Relaxed surfaces of CuAlLi2P2 (P-4m2)

Miller indices refer to the conventional cell with roughly a = 4.0 Å, c = 5.7 Å. A slab's termination, or an adsorbate's site, needn't be the most stable one. Unless it was free, the lattice is the bulk crystal's, which may come from another functional.

A (112) slab with CO added as an adsorbate (4 Al, 1 C, 4 Cu, 8 Li, 1 O and 8 P atoms), relaxed in RPBE with the first 12 atoms held:
26
Lattice="5.69 0 0 0 8.0871 0 0 0 20.2238" pbc="T T F"
Li 2.754 0.244 5.554
Li 2.81 3.932 5.619
P 4.42 2.079 5.758
P 4.247 6.13 5.809
Al 5.373 0.056 6.274
Cu 5.397 4.119 6.298
P 1.525 0.06 7.78
Cu 2.982 2.08 7.78
P 1.51 4.114 7.831
Al 2.92 6.119 7.802
Li 0.112 2.107 7.909
Li 0.083 6.111 7.917
Li 2.936 0.013 9.837
Li 2.904 4.178 9.844
Cu 0.127 0.102 9.932
P 4.356 2.105 9.947
Al 0.065 4.127 9.906
P 4.346 6.132 9.876
Al 2.518 2.096 11.444
Cu 2.867 6.118 11.843
P 1.552 0.074 11.916
P 1.395 4.104 11.896
Li 5.682 6.276 12.074
Li 5.595 1.915 12.193
C 3.595 6.041 13.587
O 3.583 6.027 14.744

A (112) slab with CO added as an adsorbate (4 Al, 1 C, 4 Cu, 8 Li, 1 O and 8 P atoms), relaxed in RPBE with the first 12 atoms held:
26
Lattice="5.69 0 0 0 8.0871 0 0 0 20.2238" pbc="T T F"
Li 2.754 0.244 5.554
Li 2.81 3.932 5.619
P 4.42 2.079 5.758
P 4.247 6.13 5.809
Al 5.373 0.056 6.274
Cu 5.397 4.119 6.298
P 1.525 0.06 7.78
Cu 2.982 2.08 7.78
P 1.51 4.114 7.831
Al 2.92 6.119 7.802
Li 0.112 2.107 7.909
Li 0.083 6.111 7.917
Li 2.968 0.057 9.808
Li 2.932 4.138 9.805
P 4.368 2.103 9.944
Al 0.074 4.123 9.918
P 4.355 6.134 9.889
Cu 0.138 0.095 9.966
Al 2.511 2.106 11.437
Cu 2.562 6.132 11.424
P 1.404 4.123 11.905
P 1.576 0.079 11.966
Li 5.669 6.301 12.085
Li 5.537 1.911 12.256
C 4.451 1.838 14.183
O 4.04 1.766 15.244

A (112) slab with CO added as an adsorbate (4 Al, 1 C, 4 Cu, 8 Li, 1 O and 8 P atoms), relaxed in RPBE with the first 12 atoms held:
26
Lattice="5.69 0 0 0 8.0871 0 0 0 20.2238" pbc="T T F"
Li 2.754 0.244 5.554
Li 2.81 3.932 5.619
P 4.42 2.079 5.758
P 4.247 6.13 5.809
Al 5.373 0.056 6.274
Cu 5.397 4.119 6.298
P 1.525 0.06 7.78
Cu 2.982 2.08 7.78
P 1.51 4.114 7.831
Al 2.92 6.119 7.802
Li 0.112 2.107 7.909
Li 0.083 6.111 7.917
Li 2.95 0.092 9.826
Li 2.919 4.116 9.818
Cu 0.123 0.064 9.924
P 4.366 2.111 9.931
Al 0.08 4.128 9.915
P 4.348 6.135 9.892
Cu 2.562 6.142 11.432
Al 2.662 2.123 11.616
P 1.55 0.091 11.933
P 1.407 4.134 11.906
Li 5.677 1.981 12.058
Li 5.669 6.298 12.111
C 3.428 1.844 13.566
O 3.575 1.593 14.682

A (112) slab (4 Al, 4 Cu, 8 Li and 8 P atoms), relaxed in RPBE with the first 12 atoms held:
24
Lattice="5.69 0 0 0 8.0871 0 0 0 20.2238" pbc="T T F"
Li 2.754 0.244 5.554
Li 2.81 3.932 5.619
P 4.42 2.079 5.758
P 4.247 6.13 5.809
Al 5.373 0.056 6.274
Cu 5.397 4.119 6.298
P 1.525 0.06 7.78
Cu 2.982 2.08 7.78
P 1.51 4.114 7.831
Al 2.92 6.119 7.802
Li 0.112 2.107 7.909
Li 0.083 6.111 7.917
Li 2.966 0.055 9.812
Li 2.931 4.136 9.805
P 4.369 2.102 9.944
Al 0.074 4.128 9.916
P 4.353 6.133 9.89
Cu 0.143 0.088 9.954
Al 2.527 2.104 11.448
Cu 2.549 6.132 11.422
P 1.399 4.116 11.907
P 1.575 0.083 11.974
Li 5.659 6.31 12.101
Li 5.601 1.921 12.17
